Relaxed structures: P63/mmc Zn(10-10) on Fm-3m CaS(100)

9 cells of Zn(10-10) on 7 of CaS(100), with [1-211] along [01-3]; the film is strained by +3.5% and −2.2% in the plane and −0.5% along its normal. The learned potential PET-MAD placed the film on the substrate, for up to three pairs of terminations. DFT then relaxed up to 6 Å on each side of the interface, with the rest of the substrate held and the rest of the film rigid, and the same atoms of each slab alone.

The interface (Ca49S49Zn108), relaxed in r2SCAN+rVV10:
206
Lattice="4.0193 8.0386 0 -12.0579 4.0193 0 0 0 44.8" pbc="T T F"
S -6.026 2.008 6.564
S -2.006 2.008 6.564
Ca -8.035 4.017 6.645
Ca -4.016 4.017 6.645
Ca 0.003 4.017 6.645
S -10.045 6.027 6.564
S -6.026 6.027 6.564
S -2.007 6.027 6.564
S 2.013 6.027 6.564
Ca -8.035 8.036 6.645
Ca -4.016 8.036 6.645
Ca 0.003 8.036 6.645
S -6.026 10.046 6.564
Ca -8.035 12.055 6.645
S 0 -0.001 9.439
Ca -6.027 2.009 9.404
Ca -2.007 2.009 9.404
S -8.038 4.019 9.439
S -4.019 4.019 9.439
S 0.001 4.019 9.439
Ca -10.046 6.028 9.404
Ca -6.027 6.028 9.404
Ca -2.007 6.028 9.404
Ca 2.012 6.028 9.404
S -8.038 8.038 9.439
S -4.019 8.038 9.439
S 0.001 8.038 9.439
Ca -6.027 10.047 9.404
Ca 0 0 12.261
S -6.029 2.01 12.261
S -2.01 2.01 12.261
Ca -8.039 4.019 12.261
Ca -4.019 4.019 12.261
Ca 0 4.019 12.261
S -10.048 6.029 12.261
S -6.029 6.029 12.261
S -2.01 6.029 12.261
S 2.01 6.029 12.261
Ca -8.039 8.039 12.261
Ca -4.019 8.039 12.261
Ca 0 8.039 12.261
S -6.029 10.048 12.261
S 0 0 15.103
Ca -6.029 2.01 15.103
Ca -2.01 2.01 15.103
S -8.039 4.019 15.103
S -4.019 4.019 15.103
S 0 4.019 15.103
Ca -10.048 6.029 15.103
Ca -6.029 6.029 15.103
Ca -2.01 6.029 15.103
Ca 2.01 6.029 15.103
S -8.039 8.039 15.103
S -4.019 8.039 15.103
S 0 8.039 15.103
Ca -6.029 10.048 15.103
Ca 0 0 17.945
S -6.029 2.01 17.945
S -2.01 2.01 17.945
Ca -8.039 4.019 17.945
Ca -4.019 4.019 17.945
Ca 0 4.019 17.945
S -10.048 6.029 17.945
S -6.029 6.029 17.945
S -2.01 6.029 17.945
S 2.01 6.029 17.945
Ca -8.039 8.039 17.945
Ca -4.019 8.039 17.945
Ca 0 8.039 17.945
S -6.029 10.048 17.945
Ca -2.007 2.02 20.749
Ca -2.003 6.03 20.742
S 0 0.001 20.788
S -8.048 3.995 20.815
S -4.029 4.025 20.803
S 0.015 4.014 20.818
Ca -10.046 6.011 20.779
Ca -6.053 6.011 20.767
Ca 2.001 6.036 20.796
S -8.055 8.03 20.773
S -4.044 8.031 20.75
S 0.009 8.044 20.776
Ca -6.046 10.043 20.764
Ca -2.007 10.039 20.752
S -1.984 2.034 23.514
S -2.02 6.063 23.482
Ca -4.06 8.021 23.534
S -2.01 10.013 23.522
S -10.006 5.955 23.631
S -6.104 6.018 23.59
S 2.022 6.047 23.647
Ca -8.116 8.032 23.583
Ca 0.034 8.036 23.641
Ca 4.013 8.028 23.629
S -6.094 10.022 23.596
Ca -8.025 3.934 23.722
Ca -4.027 4.045 23.687
Ca 0.016 4.046 23.719
Zn -1.879 1.724 25.917
Zn -2.06 6.765 25.86
Zn -6.359 6.536 26.02
Zn -6.29 9.233 25.952
Zn -2.124 9.506 25.955
Zn -9.651 5.958 26.104
Zn 2.322 7.169 26.453
Zn -4.181 7.953 26.544
Zn -1.879 4.291 26.642
Zn -4.023 2.896 26.678
Zn 0.13 5.844 26.713
Zn 0.25 0.711 26.841
Zn -6.325 3.978 26.846
Zn 0.046 8.341 26.844
Zn -4.129 5.442 26.879
Zn -8.488 8.064 26.853
Zn 0.474 3.259 27.014
Zn -4.295 10.457 26.99
Zn -7.644 10.431 27.825
Zn -9.756 4.258 28.247
Zn -7.617 5.778 28.257
Zn 1.954 5.508 28.505
Zn -4.95 1.804 28.741
Zn -2.352 2.672 28.667
Zn -5.292 7.039 28.665
Zn -3.179 8.614 28.768
Zn -0.606 4.672 28.892
Zn -5.026 4.378 29.238
Zn -9.933 6.946 29.175
Zn -0.716 7.246 29.198
Zn 1.758 8.161 29.221
Zn -0.086 1.598 29.289
Zn -7.355 3.236 29.299
Zn -2.92 5.864 29.255
Zn -7.654 8.27 29.326
Zn -5.538 9.79 29.272
Zn -10.882 3.684 30.776
Zn -8.686 5.042 30.762
Zn -6.451 6.351 30.839
Zn 3.009 6.385 30.77
Zn -3.746 2.433 30.899
Zn -1.483 3.656 30.943
Zn 0.84 4.983 30.881
Zn -4.205 7.73 30.946
Zn -1.894 9.002 30.925
Zn -1.279 1.024 31.599
Zn 0.954 2.363 31.599
Zn -6.191 3.703 31.599
Zn -3.958 5.043 31.599
Zn -1.725 6.383 31.599
Zn -8.871 7.722 31.599
Zn 0.508 7.722 31.599
Zn -6.638 9.062 31.599
Zn -4.405 10.402 31.599
Zn -4.851 1.693 33.108
Zn -2.618 3.033 33.108
Zn -9.764 4.373 33.108
Zn -0.385 4.373 33.108
Zn -7.531 5.713 33.108
Zn 1.848 5.713 33.108
Zn -5.298 7.053 33.108
Zn -3.065 8.392 33.108
Zn -7.977 11.072 33.108
Zn -0.161 1.695 33.788
Zn -7.307 3.034 33.788
Zn -5.074 4.374 33.788
Zn -2.841 5.714 33.788
Zn -9.986 7.054 33.788
Zn -0.608 7.054 33.788
Zn -7.753 8.393 33.788
Zn 1.625 8.393 33.788
Zn -5.52 9.733 33.788
Zn -3.731 2.361 35.466
Zn -10.877 3.701 35.466
Zn -1.498 3.701 35.466
Zn -8.644 5.04 35.466
Zn 0.735 5.04 35.466
Zn -6.411 6.38 35.466
Zn 2.967 6.38 35.466
Zn -4.178 7.72 35.466
Zn -1.945 9.06 35.466
Zn -1.275 1.019 36
Zn 0.959 2.358 36
Zn -6.187 3.698 36
Zn -3.954 5.038 36
Zn -1.721 6.378 36
Zn -8.867 7.718 36
Zn 0.512 7.718 36
Zn -6.633 9.057 36
Zn -4.401 10.397 36
Zn -4.84 1.681 37.903
Zn -2.607 3.021 37.903
Zn -9.752 4.361 37.903
Zn -0.374 4.361 37.903
Zn -7.519 5.7 37.903
Zn 1.859 5.7 37.903
Zn -5.286 7.04 37.903
Zn -3.053 8.38 37.903
Zn -7.966 11.059 37.903
Zn -0.148 1.681 38.294
Zn -7.294 3.021 38.294
Zn -5.061 4.361 38.294
Zn -2.828 5.701 38.294
Zn -9.973 7.041 38.294
Zn -0.595 7.041 38.294
Zn -7.74 8.38 38.294
Zn 1.638 8.38 38.294
Zn -5.507 9.72 38.294

The strained slab of P63/mmc Zn(10-10) alone (Zn108), relaxed in r2SCAN+rVV10:
108
Lattice="4.0193 8.0386 0 -12.0579 4.0193 0 0 0 25.6" pbc="T T F"
Zn -3.616 2.2 6.893
Zn -1.382 3.538 6.893
Zn -8.528 4.879 6.886
Zn 0.851 4.877 6.893
Zn -6.297 6.222 6.886
Zn 3.081 6.218 6.89
Zn -4.063 7.562 6.887
Zn -1.828 8.899 6.891
Zn -6.744 11.579 6.886
Zn -1.208 0.897 6.984
Zn 1.026 2.236 6.984
Zn -6.121 3.579 6.976
Zn -3.89 4.92 6.98
Zn -1.655 6.257 6.981
Zn -8.799 7.596 6.981
Zn 0.579 7.595 6.981
Zn -6.568 8.938 6.98
Zn -4.335 10.277 6.979
Zn -5.152 2.163 9.13
Zn -2.918 3.499 9.129
Zn -10.055 4.826 9.127
Zn -0.682 4.836 9.13
Zn -7.824 6.169 9.128
Zn 1.55 6.175 9.131
Zn -5.592 7.512 9.127
Zn -3.361 8.854 9.128
Zn -8.271 11.526 9.128
Zn -0.386 2.092 9.496
Zn -7.539 3.438 9.489
Zn -5.307 4.782 9.489
Zn -3.071 6.119 9.492
Zn -10.212 7.45 9.492
Zn -0.838 7.461 9.486
Zn -7.981 8.791 9.493
Zn 1.397 8.797 9.491
Zn -5.749 10.131 9.495
Zn -3.777 2.426 11.304
Zn -10.926 3.772 11.305
Zn -1.547 3.769 11.304
Zn -8.69 5.106 11.305
Zn 0.691 5.102 11.304
Zn -6.458 6.448 11.305
Zn 2.922 6.445 11.304
Zn -4.227 7.79 11.305
Zn -1.989 9.123 11.305
Zn -1.337 1.117 11.975
Zn 0.896 2.457 11.975
Zn -6.25 3.797 11.975
Zn -4.017 5.136 11.975
Zn -1.784 6.476 11.975
Zn -8.929 7.816 11.975
Zn 0.449 7.816 11.975
Zn -6.696 9.156 11.975
Zn -4.463 10.495 11.975
Zn -4.91 1.787 13.484
Zn -2.677 3.127 13.484
Zn -9.822 4.466 13.484
Zn -0.444 4.466 13.484
Zn -7.589 5.806 13.484
Zn 1.789 5.806 13.484
Zn -5.356 7.146 13.484
Zn -3.123 8.486 13.484
Zn -8.036 11.165 13.484
Zn -0.22 1.788 14.164
Zn -7.365 3.128 14.164
Zn -5.132 4.468 14.164
Zn -2.899 5.807 14.164
Zn -10.045 7.147 14.164
Zn -0.666 7.147 14.164
Zn -7.812 8.487 14.164
Zn 1.567 8.487 14.164
Zn -5.579 9.827 14.164
Zn -3.79 2.454 15.842
Zn -10.935 3.794 15.842
Zn -1.557 3.794 15.842
Zn -8.702 5.134 15.842
Zn 0.676 5.134 15.842
Zn -6.469 6.474 15.842
Zn 2.909 6.474 15.842
Zn -4.236 7.814 15.842
Zn -2.003 9.153 15.842
Zn -1.333 1.112 16.376
Zn 0.9 2.452 16.376
Zn -6.245 3.792 16.376
Zn -4.013 5.131 16.376
Zn -1.78 6.471 16.376
Zn -8.925 7.811 16.376
Zn 0.453 7.811 16.376
Zn -6.692 9.151 16.376
Zn -4.459 10.491 16.376
Zn -4.898 1.775 18.28
Zn -2.665 3.114 18.28
Zn -9.81 4.454 18.28
Zn -0.432 4.454 18.28
Zn -7.578 5.794 18.28
Zn 1.801 5.794 18.28
Zn -5.345 7.134 18.28
Zn -3.112 8.473 18.28
Zn -8.024 11.153 18.28
Zn -0.207 1.775 18.671
Zn -7.352 3.115 18.671
Zn -5.119 4.455 18.671
Zn -2.886 5.794 18.671
Zn -10.032 7.134 18.671
Zn -0.653 7.134 18.671
Zn -7.799 8.474 18.671
Zn 1.58 8.474 18.671
Zn -5.566 9.814 18.671
